Relaxed surfaces of Fe7CrMo12O48 (R3)

Miller indices refer to the conventional cell with roughly a = 9.2 Å, c = 47.9 Å. A slab's termination, or an adsorbate's site, needn't be the most stable one. Unless it was free, the lattice is the bulk crystal's, which may come from another functional.

A (10-14) slab (2 Cr, 14 Fe, 24 Mo and 96 O atoms, net moment 24 μB), relaxed in r2SCAN+U with the first 72 atoms held:
136
Lattice="9.1462 0 0 0 19.1682 0 0 0 27.9826" pbc="T T F"
Mo 1.985 1.031 9.443
Mo 2.57 5.865 9.413
Mo 2.002 10.642 9.444
Mo 2.565 15.462 9.409
O 5.247 3.081 9.884
O 5.272 12.682 9.852
O 8.876 7.842 10.035
O 8.855 17.431 10.001
O 0.753 1.917 10.33
O 1.617 4.712 10.342
O 0.749 11.509 10.322
O 1.617 14.297 10.327
O 3.309 7.042 10.51
O 3.31 16.612 10.525
O 3.039 0.234 10.617
O 3.056 9.854 10.621
Fe 4.573 8.53 10.835
Fe 4.573 18.112 10.836
Fe 0 3.657 10.889
Fe 0 13.247 10.885
O 6.15 7.34 10.963
O 5.809 10.123 11.027
O 6.145 16.907 10.972
O 5.797 0.53 11.065
Mo 5.856 2.276 11.33
Mo 7.874 7.103 11.289
Mo 5.862 11.866 11.299
Mo 7.873 16.695 11.276
O 8.229 5.38 11.354
O 8.24 14.975 11.354
O 7.536 2.735 11.569
O 7.536 12.331 11.567
O 0.862 13.046 12.65
O 4.885 2.754 12.726
O 0.857 3.454 12.658
O 4.868 12.333 12.686
O 8.307 7.82 12.832
O 4.26 8.546 12.789
O 8.314 17.43 12.809
O 4.264 18.113 12.797
O 1.602 8.547 13.934
O 1.602 18.165 13.922
O 0.948 5.896 14.149
O 0.922 15.5 14.12
Mo 1.305 4.171 14.199
Mo 3.275 9.015 14.184
Mo 1.283 13.776 14.192
Mo 3.281 18.611 14.179
O 3.36 1.192 14.438
O 3.028 3.931 14.509
O 3.328 10.76 14.455
O 3.005 13.548 14.527
Fe 0 7.601 14.612
Fe 4.573 12.339 14.648
Fe 0 17.216 14.591
Cr 4.573 2.729 14.665
O 6.089 11.018 14.845
O 6.077 1.47 14.858
O 5.806 4.228 14.959
O 5.846 13.829 14.953
O 7.524 6.54 15.123
O 8.384 9.349 15.147
O 7.525 16.167 15.13
O 8.376 18.959 15.125
O 0.281 13.039 15.445
O 0.31 3.43 15.458
O 3.873 8.201 15.627
O 3.863 17.796 15.626
Mo 7.138 0.658 16.019
Mo 7.143 10.229 16.023
Mo 6.558 5.395 16.053
Mo 6.575 15.006 16.055
O 5.386 8.632 6.099
O 5.431 18.202 6.116
O 8.734 4.046 6.281
O 8.755 13.744 6.298
O 6.076 4.211 7.305
O 6.071 13.799 7.28
O 5.42 1.544 7.448
O 5.397 11.137 7.423
Mo 5.849 9.391 7.529
Mo 7.809 4.651 7.555
O 8.025 6.449 7.641
Mo 7.792 14.265 7.583
Mo 5.867 18.962 7.556
O 7.639 9.173 7.758
O 7.953 16.057 7.756
O 7.643 18.747 7.828
Fe 4.662 3.187 8.085
Fe 4.656 12.792 8.064
Fe 9.084 7.979 8.154
Cr 9.094 17.546 8.163
O 1.523 6.711 8.27
O 1.257 9.461 8.348
O 1.486 16.311 8.288
O 3.715 14.529 8.447
O 1.214 19.028 8.358
O 2.941 2.173 8.486
O 3.721 4.915 8.467
O 2.944 11.802 8.495
O 4.911 8.666 8.867
O 4.909 18.231 8.879
O 8.379 3.911 9.074
O 8.366 13.481 9.078
O 0.745 7.364 16.436
O 0.759 16.966 16.408
O 4.238 2.628 16.592
O 4.245 12.202 16.617
O 5.417 6.349 17.01
O 6.195 9.079 16.979
O 5.41 15.942 17.001
O 6.197 18.665 16.965
O 7.899 1.814 17.129
O 7.897 11.41 17.116
O 7.606 4.542 17.189
O 7.621 14.163 17.198
Fe 0.063 3.3 17.333
Fe 0.062 12.888 17.322
Fe 4.483 8.071 17.413
Fe 4.48 17.664 17.411
O 1.523 2.117 17.727
O 1.513 11.703 17.718
O 1.11 14.427 17.846
Mo 3.312 1.903 17.942
O 1.092 4.835 17.884
Mo 1.322 16.223 17.93
Mo 1.322 6.631 17.955
Mo 3.302 11.475 17.951
O 3.757 0.157 18.058
O 3.743 9.728 18.059
O 3.061 7.061 18.193
O 3.057 16.663 18.192
O 0.411 7.252 19.233
O 0.392 16.828 19.2
O 3.789 2.672 19.362
O 3.763 12.23 19.383

A (10-14) slab (2 Cr, 14 Fe, 24 Mo and 96 O atoms, net moment 24 μB), relaxed in r2SCAN+U with the first 40 atoms held:
136
Lattice="9.1462 0 0 0 19.1682 0 0 0 27.9826" pbc="T T F"
O 5.386 8.632 6.099
O 5.431 18.202 6.116
O 8.734 4.046 6.281
O 8.755 13.744 6.298
O 6.076 4.211 7.305
O 6.071 13.799 7.28
O 5.42 1.544 7.448
O 5.397 11.137 7.423
Mo 5.849 9.391 7.529
Mo 7.809 4.651 7.555
O 8.025 6.449 7.641
Mo 7.792 14.265 7.583
Mo 5.867 18.962 7.556
O 7.639 9.173 7.758
O 7.953 16.057 7.756
O 7.643 18.747 7.828
Fe 4.662 3.187 8.085
Fe 4.656 12.792 8.064
Fe 9.084 7.979 8.154
Cr 9.094 17.546 8.163
O 1.523 6.711 8.27
O 1.257 9.461 8.348
O 1.486 16.311 8.288
O 3.715 14.529 8.447
O 1.214 19.028 8.358
O 2.941 2.173 8.486
O 3.721 4.915 8.467
O 2.944 11.802 8.495
O 4.911 8.666 8.867
O 4.909 18.231 8.88
O 8.379 3.911 9.074
O 8.366 13.481 9.078
Mo 1.985 1.031 9.443
Mo 2.57 5.865 9.413
Mo 2.002 10.642 9.445
Mo 2.565 15.462 9.409
O 5.247 3.081 9.884
O 5.272 12.682 9.853
O 8.876 7.842 10.035
O 8.855 17.431 10.001
O 0.746 1.92 10.312
O 0.745 11.507 10.313
O 1.601 14.331 10.344
O 1.595 4.75 10.362
O 3.381 6.995 10.508
O 3.368 16.576 10.524
O 3.041 0.24 10.619
O 3.064 9.857 10.615
Fe 9.137 3.671 10.842
Fe 4.588 8.533 10.788
Fe 9.134 13.257 10.838
Fe 4.581 18.114 10.793
O 6.17 7.337 11.023
O 6.159 16.908 11.029
O 5.814 0.542 11.105
O 5.823 10.138 11.082
Mo 7.888 7.116 11.347
Mo 5.878 11.876 11.334
Mo 7.882 16.701 11.325
Mo 5.874 2.282 11.358
O 8.244 5.403 11.443
O 8.244 14.99 11.429
O 7.551 2.736 11.58
O 7.552 12.331 11.587
O 0.935 3.406 12.585
O 0.947 13.02 12.572
O 4.199 8.557 12.743
O 4.971 2.74 12.801
O 4.957 12.334 12.766
O 4.209 18.143 12.758
O 8.302 7.854 12.88
O 8.315 17.442 12.852
O 1.564 8.579 13.947
O 1.571 18.191 13.942
O 0.97 5.885 13.999
O 0.93 15.483 14.012
Mo 1.358 4.177 14.095
Mo 3.244 9.037 14.14
Mo 1.339 13.778 14.096
Mo 3.254 18.629 14.149
O 3.339 1.203 14.425
O 3.302 10.776 14.405
O 3.071 3.963 14.457
O 3.053 13.587 14.464
Fe 0.012 7.558 14.677
Fe 0.009 17.18 14.665
Cr 4.562 2.717 14.759
Fe 4.572 12.323 14.77
O 6.011 1.397 15.047
O 6.03 10.932 15.016
O 5.765 4.22 15.147
O 7.587 6.423 15.16
O 5.803 13.828 15.161
O 7.576 16.07 15.19
O 8.312 9.233 15.332
O 0.324 12.984 15.333
O 8.301 18.863 15.279
O 0.349 3.417 15.358
O 3.898 8.191 15.561
O 3.9 17.765 15.561
Mo 7.099 0.599 16.194
Mo 6.61 5.373 16.188
Mo 7.1 10.167 16.2
Mo 6.628 14.989 16.212
O 0.831 7.253 16.418
O 0.827 16.898 16.408
O 4.137 2.633 16.649
O 4.143 12.182 16.678
O 5.5 6.383 17.113
O 5.495 15.966 17.144
O 7.893 1.807 17.209
Fe 0.097 3.266 17.245
O 6.155 9.072 17.218
O 7.881 11.409 17.189
Fe 0.099 12.852 17.223
O 6.177 18.64 17.196
O 7.682 4.52 17.306
O 7.716 14.143 17.32
Fe 4.446 8.051 17.386
Fe 4.452 17.646 17.389
O 1.446 2.008 17.722
O 1.431 11.599 17.741
O 1.262 14.32 17.721
O 1.22 4.723 17.828
Mo 1.384 16.111 17.915
O 3.673 0.106 18.035
Mo 3.228 1.849 17.977
Mo 1.382 6.518 17.95
Mo 3.211 11.411 18.002
O 3.635 9.665 18.05
O 3.1 6.988 18.218
O 3.09 16.603 18.218
O 0.42 7.089 19.213
O 0.404 16.61 19.192
O 3.67 2.585 19.427
O 3.654 12.13 19.458

A (10-14) slab with H2O added as an adsorbate (2 Cr, 14 Fe, 2 H, 24 Mo and 97 O atoms, net moment 24 μB), relaxed in r2SCAN+U with the first 40 atoms held:
139
Lattice="9.1462 0 0 0 19.1682 0 0 0 27.9826" pbc="T T F"
O 5.386 8.632 6.099
O 5.431 18.202 6.116
O 8.734 4.046 6.281
O 8.755 13.744 6.298
O 6.076 4.211 7.305
O 6.071 13.799 7.28
O 5.42 1.544 7.448
O 5.397 11.137 7.423
Mo 5.849 9.391 7.529
Mo 7.809 4.651 7.555
O 8.025 6.449 7.641
Mo 7.792 14.265 7.583
Mo 5.867 18.962 7.556
O 7.639 9.173 7.758
O 7.953 16.057 7.756
O 7.643 18.747 7.828
Fe 4.662 3.187 8.085
Fe 4.656 12.792 8.064
Fe 9.084 7.979 8.154
Cr 9.094 17.546 8.163
O 1.523 6.711 8.27
O 1.257 9.461 8.348
O 1.486 16.311 8.288
O 3.715 14.529 8.447
O 1.214 19.028 8.358
O 2.941 2.173 8.486
O 3.721 4.915 8.467
O 2.944 11.802 8.495
O 4.911 8.666 8.867
O 4.909 18.231 8.88
O 8.379 3.911 9.074
O 8.366 13.481 9.078
Mo 1.985 1.031 9.443
Mo 2.57 5.865 9.413
Mo 2.002 10.642 9.445
Mo 2.565 15.462 9.409
O 5.247 3.081 9.884
O 5.272 12.682 9.853
O 8.876 7.842 10.035
O 8.855 17.431 10.001
O 0.743 1.917 10.31
O 0.754 11.51 10.325
O 1.597 14.329 10.332
O 1.594 4.749 10.362
O 3.381 6.994 10.508
O 3.367 16.575 10.527
O 3.041 0.241 10.619
O 3.064 9.853 10.613
Fe 9.137 3.668 10.84
Fe 4.588 8.531 10.787
Fe 9.132 13.259 10.846
Fe 4.579 18.112 10.788
O 6.171 7.334 11.016
O 6.16 16.921 11.044
O 5.811 0.547 11.107
O 5.812 10.14 11.092
Mo 7.887 7.112 11.344
Mo 5.869 11.88 11.34
Mo 7.884 16.703 11.325
Mo 5.87 2.285 11.362
O 8.244 5.399 11.441
O 8.231 14.989 11.421
O 7.547 2.74 11.586
O 7.544 12.331 11.592
O 0.946 3.39 12.579
O 0.944 13.105 12.579
O 4.205 8.522 12.747
O 4.196 18.146 12.748
O 4.961 2.74 12.805
O 4.935 12.34 12.765
O 8.347 17.434 12.848
O 8.293 7.843 12.884
O 1.559 8.556 13.935
O 0.954 5.862 13.998
O 1.579 18.151 13.98
Mo 1.354 4.157 14.094
Mo 3.247 8.975 14.15
Mo 1.262 13.722 14.181
O 0.908 15.455 14.174
Mo 3.258 18.614 14.151
O 3.326 1.188 14.434
O 3.065 3.953 14.473
O 3.353 10.698 14.47
O 2.968 13.428 14.554
Fe 0.01 7.541 14.676
Fe 9.136 17.166 14.68
Cr 4.554 2.703 14.762
Fe 4.575 12.302 14.771
O 5.999 1.388 15.036
O 6.071 10.929 14.95
O 7.5 16.109 15.138
O 5.761 4.201 15.163
O 7.575 6.413 15.171
O 0.1 12.853 15.212
O 5.77 13.833 15.168
O 8.296 18.888 15.231
O 0.343 3.384 15.349
O 8.325 9.211 15.336
O 3.941 17.736 15.54
O 3.866 8.086 15.565
Mo 7.099 0.592 16.172
Mo 6.614 5.35 16.2
Mo 7.087 10.147 16.165
Mo 6.638 14.99 16.189
O 0.834 7.214 16.415
O 0.666 16.986 16.518
O 4.138 2.591 16.659
O 4.291 12.106 16.731
O 1.497 14.254 17.022
O 6.111 9.044 17.146
O 7.889 1.79 17.204
Fe 0.105 3.23 17.235
O 5.508 6.344 17.151
O 1.484 11.382 17.18
O 7.836 11.366 17.205
Fe 0.091 12.752 17.176
O 7.805 14.175 17.237
O 5.538 15.943 17.19
O 6.194 18.616 17.173
O 7.7 4.498 17.304
Fe 4.439 7.998 17.382
Fe 4.478 17.614 17.364
O 1.448 1.959 17.713
Mo 1.442 15.907 17.712
O 1.233 4.679 17.82
Mo 3.138 11.321 17.848
Mo 1.378 6.475 17.947
O 3.675 0.048 18.038
Mo 3.228 1.795 17.977
O 3.638 9.616 18.089
O 3.084 16.519 18.093
O 3.091 6.949 18.231
O 0.406 7.037 19.208
O 0.529 15.808 19.151
O 3.071 12.158 19.339
O 0.311 12.979 19.253
O 3.658 2.524 19.434
H 1.223 12.745 19.519
H 0.193 13.917 19.497

A (10-14) slab with H2O added as an adsorbate (2 Cr, 14 Fe, 2 H, 24 Mo and 97 O atoms, net moment 24 μB), relaxed in r2SCAN+U with the first 40 atoms held:
139
Lattice="9.1462 0 0 0 19.1682 0 0 0 27.9826" pbc="T T F"
O 5.386 8.632 6.099
O 5.431 18.202 6.116
O 8.734 4.046 6.281
O 8.755 13.744 6.298
O 6.076 4.211 7.305
O 6.071 13.799 7.28
O 5.42 1.544 7.448
O 5.397 11.137 7.423
Mo 5.849 9.391 7.529
Mo 7.809 4.651 7.555
O 8.025 6.449 7.641
Mo 7.792 14.265 7.583
Mo 5.867 18.962 7.556
O 7.639 9.173 7.758
O 7.953 16.057 7.756
O 7.643 18.747 7.828
Fe 4.662 3.187 8.085
Fe 4.656 12.792 8.064
Fe 9.084 7.979 8.154
Cr 9.094 17.546 8.163
O 1.523 6.711 8.27
O 1.257 9.461 8.348
O 1.486 16.311 8.288
O 3.715 14.529 8.447
O 1.214 19.028 8.358
O 2.941 2.173 8.486
O 3.721 4.915 8.467
O 2.944 11.802 8.495
O 4.911 8.666 8.867
O 4.909 18.231 8.88
O 8.379 3.911 9.074
O 8.366 13.481 9.078
Mo 1.985 1.031 9.443
Mo 2.57 5.865 9.413
Mo 2.002 10.642 9.445
Mo 2.565 15.462 9.409
O 5.247 3.081 9.884
O 5.272 12.682 9.853
O 8.876 7.842 10.035
O 8.855 17.431 10.001
O 0.747 1.92 10.313
O 0.743 11.506 10.31
O 1.601 14.33 10.343
O 1.595 4.749 10.361
O 3.379 6.996 10.51
O 3.367 16.575 10.526
O 3.04 0.238 10.62
O 3.067 9.858 10.615
Fe 9.135 3.67 10.842
Fe 4.588 8.532 10.785
Fe 9.133 13.257 10.837
Fe 4.577 18.115 10.81
O 6.166 7.329 11.019
O 6.161 16.908 11.03
O 5.814 0.541 11.103
O 5.841 10.128 11.058
Mo 7.884 7.116 11.344
Mo 5.882 11.865 11.324
Mo 7.884 16.704 11.323
Mo 5.873 2.28 11.358
O 8.244 5.404 11.444
O 8.249 14.993 11.434
O 7.549 2.738 11.582
O 7.55 12.334 11.591
O 0.928 3.412 12.588
O 0.954 13.009 12.565
O 4.213 8.581 12.745
O 4.942 12.301 12.748
O 4.963 2.737 12.796
O 8.331 17.466 12.837
O 4.242 18.138 12.79
O 8.291 7.857 12.878
O 1.564 8.589 13.918
O 0.978 5.9 13.992
O 0.933 15.488 13.976
O 1.618 18.173 13.988
Mo 1.356 4.189 14.094
Mo 3.239 9.053 14.132
Mo 1.351 13.789 14.076
Mo 3.305 18.615 14.205
O 3.28 10.792 14.407
O 3.067 13.609 14.442
O 3.373 1.195 14.467
O 3.066 3.961 14.456
Fe 0.024 17.195 14.635
Fe 0.018 7.57 14.663
Fe 4.568 12.324 14.745
Cr 4.573 2.73 14.757
O 6.042 1.434 15.043
O 6.01 10.911 15.012
O 5.767 4.254 15.107
O 5.848 13.793 15.072
O 7.569 16.089 15.143
O 7.602 6.441 15.18
O 8.315 9.248 15.319
O 0.341 13.01 15.328
O 8.338 18.887 15.251
O 0.341 3.448 15.363
O 3.882 8.211 15.561
O 3.948 17.779 15.624
Mo 6.624 14.98 16.133
Mo 7.134 0.617 16.172
Mo 6.6 5.386 16.177
Mo 7.097 10.168 16.192
O 0.853 7.297 16.402
O 0.802 16.859 16.394
O 4.173 2.695 16.654
O 4.147 12.22 16.662
O 5.444 15.908 17.044
O 5.476 6.392 17.094
O 7.928 1.806 17.213
Fe 0.09 3.298 17.25
O 6.166 9.065 17.216
O 7.87 11.422 17.175
Fe 0.085 12.859 17.207
O 6.23 18.644 17.165
O 7.647 4.515 17.305
O 7.705 14.162 17.277
Fe 4.443 8.069 17.381
Fe 4.494 17.642 17.526
O 1.468 2.08 17.732
O 1.434 11.608 17.709
O 1.18 4.783 17.842
O 1.23 14.32 17.777
Mo 1.372 6.572 17.949
Mo 1.324 16.114 17.925
O 3.66 0.149 17.979
Mo 3.252 1.894 17.965
O 3.659 9.705 18.045
Mo 3.214 11.444 17.981
O 3.094 7.026 18.233
O 3.017 16.613 18.256
O 0.403 7.171 19.195
O 0.289 16.633 19.166
O 3.712 2.585 19.434
O 3.639 12.184 19.437
H 6.353 17.363 19.449
O 5.388 17.399 19.454
H 5.076 16.607 19.909

A (10-14) slab with H2O added as an adsorbate (2 Cr, 14 Fe, 2 H, 24 Mo and 97 O atoms, net moment 24 μB), relaxed in r2SCAN+U with the first 40 atoms held:
139
Lattice="9.1462 0 0 0 19.1682 0 0 0 27.9826" pbc="T T F"
O 3.789 2.672 6.121
O 3.763 12.23 6.099
O 0.411 7.252 6.25
O 0.392 16.828 6.282
O 3.061 7.061 7.289
O 3.057 16.663 7.29
O 3.757 0.157 7.425
O 3.743 9.728 7.424
Mo 3.312 1.903 7.54
Mo 1.322 6.631 7.527
Mo 3.302 11.475 7.531
O 1.092 4.835 7.599
O 1.11 14.427 7.637
Mo 1.322 16.223 7.552
O 1.523 2.117 7.755
O 1.513 11.703 7.765
Fe 0.063 3.3 8.15
Fe 4.483 8.071 8.07
Fe 4.48 17.664 8.072
Fe 0.062 12.888 8.16
O 7.606 4.542 8.293
O 7.621 14.163 8.285
O 7.899 1.814 8.354
O 7.897 11.41 8.366
O 5.417 6.349 8.472
O 6.195 9.079 8.504
O 5.41 15.942 8.481
O 6.197 18.665 8.517
O 4.238 2.628 8.891
O 4.245 12.202 8.866
O 0.745 7.364 9.047
O 0.759 16.966 9.074
Mo 6.558 5.395 9.43
Mo 6.575 15.006 9.428
Mo 7.138 0.658 9.464
Mo 7.143 10.229 9.459
O 3.873 8.201 9.856
O 3.863 17.796 9.856
O 0.31 3.43 10.024
O 0.281 13.039 10.038
O 8.386 9.342 10.325
O 8.379 18.953 10.348
O 7.551 6.498 10.371
O 7.548 16.129 10.372
O 5.735 4.264 10.513
O 5.772 13.872 10.523
O 6.071 1.474 10.615
O 6.084 11.017 10.635
Cr 4.56 2.728 10.791
Fe 0.011 7.583 10.834
Fe 4.558 12.333 10.789
Fe 0.013 17.203 10.846
O 3.008 3.913 11.02
O 2.982 13.544 11.018
O 3.363 1.174 11.089
O 3.324 10.738 11.095
Mo 1.293 4.157 11.336
Mo 3.269 8.997 11.342
Mo 1.267 13.768 11.348
Mo 3.276 18.6 11.34
O 0.954 5.876 11.409
O 0.914 15.484 11.444
O 1.595 8.537 11.572
O 1.597 18.162 11.581
O 8.224 7.784 12.579
O 8.242 17.451 12.61
O 4.941 2.76 12.713
O 4.199 8.532 12.77
O 4.918 12.353 12.756
O 4.209 18.118 12.757
O 0.837 3.439 12.868
O 0.85 13.038 12.883
O 7.569 12.344 13.919
O 7.56 2.77 13.954
Mo 5.878 2.31 14.126
O 8.252 15.035 14.106
O 8.265 5.447 14.178
Mo 7.899 7.175 14.181
Mo 5.885 11.909 14.154
Mo 7.861 16.745 14.159
O 5.804 0.578 14.426
O 6.187 7.457 14.54
O 5.789 10.187 14.476
O 6.147 16.952 14.523
Fe 0.008 3.72 14.681
Fe 9.137 13.295 14.687
Fe 4.577 8.562 14.773
Fe 4.574 18.149 14.765
O 3.076 0.311 14.966
O 3.079 9.92 14.954
O 1.653 4.762 15.149
O 3.395 7.026 15.187
O 9.047 8.06 15.217
O 1.613 14.369 15.192
O 3.372 16.615 15.158
O 0.808 1.992 15.255
O 0.804 11.602 15.299
O 8.906 17.579 15.355
O 5.195 3.195 15.515
O 5.27 12.803 15.568
Mo 2.028 1.104 16.15
Mo 2.507 5.88 16.204
Mo 2.055 10.711 16.156
Mo 2.516 15.48 16.212
O 8.351 13.56 16.449
O 8.466 3.915 16.515
O 4.871 8.766 16.732
O 4.939 18.331 16.688
O 7.641 6.65 17.014
O 2.981 2.226 17.131
O 3.016 11.847 17.113
O 3.581 4.921 17.225
O 1.33 6.705 17.233
Fe 9.052 8.137 17.184
O 1.322 9.509 17.225
O 7.668 9.517 17.207
O 3.62 14.536 17.211
Cr 9.064 17.652 17.218
O 1.258 19.069 17.197
Fe 4.673 3.27 17.346
O 1.377 16.338 17.264
Fe 4.698 12.876 17.386
O 7.806 16.226 17.518
O 7.697 18.926 17.579
Mo 7.692 4.997 17.706
Mo 6.006 9.561 17.859
Mo 7.747 14.455 17.873
O 5.511 1.693 18.031
Mo 5.943 19.11 17.95
O 6.05 4.39 18.082
O 5.482 11.262 18.1
O 6.058 13.934 18.208
O 8.604 5.099 19.148
O 8.731 14.109 19.2
O 8.843 7.897 19.255
O 6.068 8.722 19.346
O 5.596 18.386 19.433
H 8.937 6.95 19.483
H 7.946 8.153 19.546

A (10-14) slab with H2O added as an adsorbate (2 Cr, 14 Fe, 2 H, 24 Mo and 97 O atoms, net moment 24 μB), relaxed in r2SCAN+U with the first 40 atoms held:
139
Lattice="9.1462 0 0 0 19.1682 0 0 0 27.9826" pbc="T T F"
O 5.386 8.632 6.099
O 5.431 18.202 6.116
O 8.734 4.046 6.281
O 8.755 13.744 6.298
O 6.076 4.211 7.305
O 6.071 13.799 7.28
O 5.42 1.544 7.448
O 5.397 11.137 7.423
Mo 5.849 9.391 7.529
Mo 7.809 4.651 7.555
O 8.025 6.449 7.641
Mo 7.792 14.265 7.583
Mo 5.867 18.962 7.556
O 7.639 9.173 7.758
O 7.953 16.057 7.756
O 7.643 18.747 7.828
Fe 4.662 3.187 8.085
Fe 4.656 12.792 8.064
Fe 9.084 7.979 8.154
Cr 9.094 17.546 8.163
O 1.523 6.711 8.27
O 1.257 9.461 8.348
O 1.486 16.311 8.288
O 3.715 14.529 8.447
O 1.214 19.028 8.358
O 2.941 2.173 8.486
O 3.721 4.915 8.467
O 2.944 11.802 8.495
O 4.911 8.666 8.867
O 4.909 18.231 8.88
O 8.379 3.911 9.074
O 8.366 13.481 9.078
Mo 1.985 1.031 9.443
Mo 2.57 5.865 9.413
Mo 2.002 10.642 9.445
Mo 2.565 15.462 9.409
O 5.247 3.081 9.884
O 5.272 12.682 9.853
O 8.876 7.842 10.035
O 8.855 17.431 10.001
O 0.752 1.92 10.322
O 1.588 4.748 10.345
O 0.741 11.505 10.31
O 1.601 14.331 10.346
O 3.381 6.994 10.513
O 3.368 16.575 10.522
O 3.04 0.235 10.618
O 3.065 9.858 10.615
Fe 4.586 8.529 10.782
Fe 9.133 13.253 10.835
Fe 4.58 18.114 10.793
Fe 9.135 3.673 10.851
O 6.172 7.349 11.04
O 6.161 16.907 11.021
O 5.796 0.549 11.126
O 5.824 10.14 11.078
Mo 7.892 7.118 11.349
Mo 5.874 11.876 11.336
Mo 7.882 16.698 11.323
Mo 5.862 2.291 11.37
O 8.234 5.402 11.436
O 8.244 14.986 11.426
O 7.541 2.741 11.592
O 7.547 12.334 11.592
O 0.953 3.49 12.58
O 0.954 12.998 12.565
O 4.192 8.566 12.734
O 4.94 2.759 12.8
O 4.946 12.323 12.768
O 4.211 18.094 12.763
O 8.338 7.845 12.877
O 8.307 17.432 12.856
O 1.564 18.168 13.933
O 1.58 8.523 13.987
O 0.918 15.459 13.999
Mo 3.251 9.017 14.146
Mo 1.335 13.757 14.09
Mo 1.287 4.109 14.18
O 0.927 5.84 14.185
Mo 3.256 18.569 14.156
O 3.284 10.757 14.426
O 3.389 1.13 14.466
O 3.048 13.575 14.47
O 2.991 3.82 14.554
Fe 9.137 7.543 14.698
Fe 0.008 17.156 14.664
Cr 4.572 2.683 14.769
Fe 4.559 12.309 14.772
O 6.062 1.391 14.963
O 6.009 10.924 15.009
O 7.502 6.469 15.116
O 0.136 3.237 15.223
O 5.743 4.214 15.166
O 5.796 13.807 15.179
O 7.565 16.05 15.191
O 8.309 9.269 15.268
O 0.321 12.958 15.324
O 8.319 18.832 15.296
O 3.949 8.156 15.539
O 3.863 17.677 15.571
Mo 7.087 0.579 16.156
Mo 6.622 5.369 16.174
Mo 7.099 10.16 16.175
Mo 6.634 14.965 16.222
O 0.831 16.836 16.403
O 0.656 7.358 16.536
O 4.271 2.535 16.692
O 4.14 12.151 16.69
O 1.504 4.637 17.063
O 6.124 18.623 17.122
O 1.479 1.77 17.195
O 7.837 1.768 17.221
Fe 0.098 3.159 17.188
O 7.787 4.553 17.229
O 5.538 6.346 17.169
O 6.183 9.036 17.189
O 7.875 11.392 17.181
Fe 0.108 12.81 17.214
O 5.51 15.934 17.176
O 7.736 14.12 17.315
Fe 4.478 8.016 17.362
Fe 4.442 17.593 17.39
Mo 1.448 6.298 17.736
O 1.43 11.535 17.722
O 1.276 14.262 17.732
Mo 3.143 1.746 17.835
Mo 1.381 16.056 17.915
O 3.656 9.613 18.048
Mo 3.209 11.357 17.998
O 3.667 0.047 18.094
O 3.091 6.92 18.1
O 3.082 16.552 18.227
O 0.54 6.209 19.177
O 0.392 16.557 19.187
O 3.093 2.597 19.315
O 0.289 3.365 19.276
H 1.208 3.164 19.549
H 0.139 4.298 19.524
O 3.628 12.072 19.465
